Relaxed surfaces of TaHfGa6 (P4/mmm)

Miller indices refer to the conventional cell with roughly a = 3.8 Å, c = 8.8 Å. A slab's termination, or an adsorbate's site, needn't be the most stable one. Unless it was free, the lattice is the bulk crystal's, which may come from another functional.

A (112) slab (24 Ga, 4 Hf and 4 Ta atoms), relaxed in r2SCAN with the first 16 atoms held:
32
Lattice="5.3952 0 0 0 10.3803 0 0 0 21.9543" pbc="T T F"
Hf 0 2.386 9.825
Ga 2.698 2.386 9.825
Ga 1.349 5.014 9.845
Ga 4.046 5.014 9.845
Ta 0 7.576 9.825
Ga 2.698 7.576 9.825
Ga 1.349 10.138 9.805
Ga 4.046 10.138 9.805
Ga 0 0.984 12.129
Hf 2.698 0.984 12.129
Ga 1.349 3.612 12.15
Ga 4.046 3.612 12.15
Ga 0 6.174 12.129
Ta 2.698 6.174 12.129
Ga 1.349 8.736 12.109
Ga 4.046 8.736 12.109
Ga 0 4.065 7.212
Ga 0 9.033 7.222
Ga 1.409 1.155 7.506
Ga 3.986 1.155 7.506
Ga 1.399 6.497 7.537
Ga 3.996 6.497 7.537
Hf 2.698 3.821 7.581
Ta 2.698 8.992 7.677
Ta 0 4.759 14.277
Ga 1.288 2.215 14.448
Ga 4.107 2.215 14.448
Ga 1.298 7.254 14.417
Ga 4.097 7.254 14.417
Hf 0 9.929 14.373
Ga 2.698 4.717 14.732
Ga 2.698 9.685 14.743

A (112) slab (24 Ga, 4 Hf and 4 Ta atoms), relaxed in r2SCAN with the first 16 atoms held:
32
Lattice="5.3952 0 0 0 10.3803 0 0 0 21.9543" pbc="T T F"
Ga 0 4.065 5.962
Ga 0 9.033 5.972
Ga 1.409 1.155 6.256
Ga 3.986 1.155 6.256
Hf 2.698 3.821 6.331
Ga 1.399 6.497 6.287
Ga 3.996 6.497 6.287
Ta 2.698 8.992 6.427
Hf 0 2.386 8.575
Ga 2.698 2.386 8.575
Ga 1.349 5.014 8.595
Ga 4.046 5.014 8.595
Ta 0 7.576 8.575
Ga 2.698 7.576 8.575
Ga 1.349 10.138 8.555
Ga 4.046 10.138 8.555
Ga 0 1.183 10.915
Ga 1.369 3.69 10.921
Ga 4.026 3.69 10.921
Ta 2.698 6.215 10.933
Ga 0 6.304 10.865
Ga 1.335 8.763 10.859
Ga 4.06 8.763 10.859
Hf 2.698 0.965 11.194
Ta 0 4.85 13.015
Hf 0 10.035 13.071
Ga 1.272 2.367 13.279
Ga 4.123 2.367 13.279
Ga 1.27 7.258 13.277
Ga 4.126 7.258 13.277
Ga 2.698 9.416 13.386
Ga 2.698 4.806 13.511

A (112) slab with H added as an adsorbate (48 Ga, 1 H, 8 Hf and 8 Ta atoms), relaxed in r2SCAN with the first 32 atoms held:
65
Lattice="-10.7903 0 0 -5.3952 -10.3803 0 0 0 21.9543" pbc="T T F"
Ga -10.79 -6.315 5.962
Ga -5.395 -6.315 5.962
Ga -10.79 -1.347 5.972
Ga -5.395 -1.347 5.972
Ga -14.776 -9.225 6.256
Ga -12.2 -9.225 6.256
Ga -9.381 -9.225 6.256
Ga -6.805 -9.225 6.256
Hf -13.488 -6.559 6.331
Hf -8.093 -6.559 6.331
Ga -12.19 -3.884 6.287
Ga -9.391 -3.884 6.287
Ga -6.795 -3.884 6.287
Ga -3.996 -3.884 6.287
Ta -8.093 -1.389 6.427
Ta -2.698 -1.389 6.427
Ga -13.488 -7.994 8.575
Hf -10.79 -7.994 8.575
Ga -8.093 -7.994 8.575
Hf -5.395 -7.994 8.575
Ga -12.139 -5.366 8.595
Ga -9.442 -5.366 8.595
Ga -6.744 -5.366 8.595
Ga -4.046 -5.366 8.595
Ta -10.79 -2.804 8.575
Ga -8.093 -2.804 8.575
Ta -5.395 -2.804 8.575
Ga -2.698 -2.804 8.575
Ga -9.442 -0.242 8.555
Ga -6.744 -0.242 8.555
Ga -4.046 -0.242 8.555
Ga -1.349 -0.242 8.555
Ga -5.369 -9.292 10.91
Ga -10.766 -9.197 10.929
Ga -12.154 -6.683 10.911
Ga -9.407 -6.684 10.929
Ga -6.754 -6.68 10.887
Ga -4.023 -6.702 10.919
Ta -8.103 -4.154 10.924
Ta -2.709 -4.171 10.909
Ga -10.801 -4.068 10.867
Ga -5.406 -4.092 10.85
Ga -9.461 -1.603 10.865
Ga -6.72 -1.604 10.856
Ga -4.046 -1.614 10.884
Ga -1.365 -1.613 10.887
Hf -8.072 -9.405 11.14
Hf -13.459 -9.393 11.157
Ta -10.799 -5.521 13.017
Ta -5.394 -5.518 13.011
Hf -5.387 -0.344 13.096
Ga -6.682 -7.964 13.208
Ga -12.133 -3.063 13.196
Ga -4.092 -3.067 13.21
Hf -10.865 -0.342 13.187
Ga -14.909 -7.998 13.253
Ga -12.066 -7.991 13.255
Ga -9.505 -8.031 13.293
Ga -9.551 -3.127 13.285
Ga -6.658 -3.121 13.258
Ga -8.119 -0.975 13.337
Ga -8.098 -5.552 13.505
Ga -13.497 -5.542 13.511
Ga -2.71 -0.763 13.585
H -1.387 -0.094 14.645

A (112) slab with H added as an adsorbate (48 Ga, 1 H, 8 Hf and 8 Ta atoms), relaxed in r2SCAN with the first 32 atoms held:
65
Lattice="-10.7903 0 0 -5.3952 -10.3803 0 0 0 21.9543" pbc="T T F"
Ga -10.79 -6.315 5.962
Ga -5.395 -6.315 5.962
Ga -10.79 -1.347 5.972
Ga -5.395 -1.347 5.972
Ga -14.776 -9.225 6.256
Ga -12.2 -9.225 6.256
Ga -9.381 -9.225 6.256
Ga -6.805 -9.225 6.256
Hf -13.488 -6.559 6.331
Hf -8.093 -6.559 6.331
Ga -12.19 -3.884 6.287
Ga -9.391 -3.884 6.287
Ga -6.795 -3.884 6.287
Ga -3.996 -3.884 6.287
Ta -8.093 -1.389 6.427
Ta -2.698 -1.389 6.427
Ga -13.488 -7.994 8.575
Hf -10.79 -7.994 8.575
Ga -8.093 -7.994 8.575
Hf -5.395 -7.994 8.575
Ga -12.139 -5.366 8.595
Ga -9.442 -5.366 8.595
Ga -6.744 -5.366 8.595
Ga -4.046 -5.366 8.595
Ta -10.79 -2.804 8.575
Ga -8.093 -2.804 8.575
Ta -5.395 -2.804 8.575
Ga -2.698 -2.804 8.575
Ga -9.442 -0.242 8.555
Ga -6.744 -0.242 8.555
Ga -4.046 -0.242 8.555
Ga -1.349 -0.242 8.555
Ga -10.788 -9.197 10.922
Ga -5.393 -9.183 10.922
Ga -12.155 -6.687 10.918
Ga -9.42 -6.687 10.919
Ga -6.781 -6.697 10.926
Ga -4.007 -6.697 10.927
Ta -8.085 -4.162 10.938
Ta -2.702 -4.162 10.939
Ga -10.788 -4.087 10.857
Ga -5.394 -4.112 10.863
Ga -9.454 -1.613 10.861
Ga -6.725 -1.615 10.862
Ga -4.063 -1.615 10.861
Ga -1.334 -1.614 10.86
Hf -13.486 -9.413 11.165
Hf -8.091 -9.415 11.171
Ta -10.787 -5.53 13.017
Ta -5.393 -5.522 13.107
Hf -10.789 -0.347 13.064
Hf -5.393 -0.345 13.081
Ga -9.516 -3.111 13.25
Ga -6.669 -3.085 13.225
Ga -4.12 -3.09 13.234
Ga -14.907 -8.022 13.273
Ga -12.062 -8.017 13.279
Ga -9.515 -8.014 13.277
Ga -6.67 -8.017 13.271
Ga -12.056 -3.113 13.252
Ga -8.1 -0.919 13.396
Ga -2.688 -0.93 13.392
Ga -13.483 -5.602 13.519
Ga -8.093 -5.599 13.521
H -5.394 -5.386 14.889

A (112) slab (48 Ga, 8 Hf and 8 Ta atoms), relaxed in r2SCAN with the first 32 atoms held:
64
Lattice="-10.7903 0 0 -5.3952 -10.3803 0 0 0 21.9543" pbc="T T F"
Ga -10.79 -6.315 5.962
Ga -5.395 -6.315 5.962
Ga -10.79 -1.347 5.972
Ga -5.395 -1.347 5.972
Ga -14.776 -9.225 6.256
Ga -12.2 -9.225 6.256
Ga -9.381 -9.225 6.256
Ga -6.805 -9.225 6.256
Hf -13.488 -6.559 6.331
Hf -8.093 -6.559 6.331
Ga -12.19 -3.884 6.287
Ga -9.391 -3.884 6.287
Ga -6.795 -3.884 6.287
Ga -3.996 -3.884 6.287
Ta -8.093 -1.389 6.427
Ta -2.698 -1.389 6.427
Ga -13.488 -7.994 8.575
Hf -10.79 -7.994 8.575
Ga -8.093 -7.994 8.575
Hf -5.395 -7.994 8.575
Ga -12.139 -5.366 8.595
Ga -9.442 -5.366 8.595
Ga -6.744 -5.366 8.595
Ga -4.046 -5.366 8.595
Ta -10.79 -2.804 8.575
Ga -8.093 -2.804 8.575
Ta -5.395 -2.804 8.575
Ga -2.698 -2.804 8.575
Ga -9.442 -0.242 8.555
Ga -6.744 -0.242 8.555
Ga -4.046 -0.242 8.555
Ga -1.349 -0.242 8.555
Ga -10.791 -9.192 10.92
Ga -5.396 -9.191 10.92
Ga -12.163 -6.694 10.916
Ga -9.418 -6.694 10.922
Ga -6.768 -6.694 10.919
Ga -4.024 -6.694 10.92
Ta -8.094 -4.166 10.934
Ta -2.699 -4.165 10.937
Ga -10.791 -4.083 10.862
Ga -5.397 -4.082 10.862
Ga -9.46 -1.615 10.864
Ga -6.73 -1.615 10.864
Ga -4.063 -1.614 10.862
Ga -1.335 -1.615 10.862
Hf -13.489 -9.415 11.18
Hf -8.093 -9.417 11.185
Ta -10.793 -5.533 13.014
Ta -5.399 -5.533 13.014
Hf -10.795 -0.346 13.072
Hf -5.398 -0.346 13.072
Ga -14.915 -8.017 13.282
Ga -12.068 -8.011 13.278
Ga -9.52 -8.019 13.285
Ga -6.672 -8.013 13.282
Ga -12.06 -3.12 13.274
Ga -9.521 -3.124 13.275
Ga -6.669 -3.125 13.279
Ga -4.13 -3.12 13.271
Ga -8.097 -0.957 13.387
Ga -2.702 -0.958 13.38
Ga -13.492 -5.571 13.508
Ga -8.097 -5.569 13.511
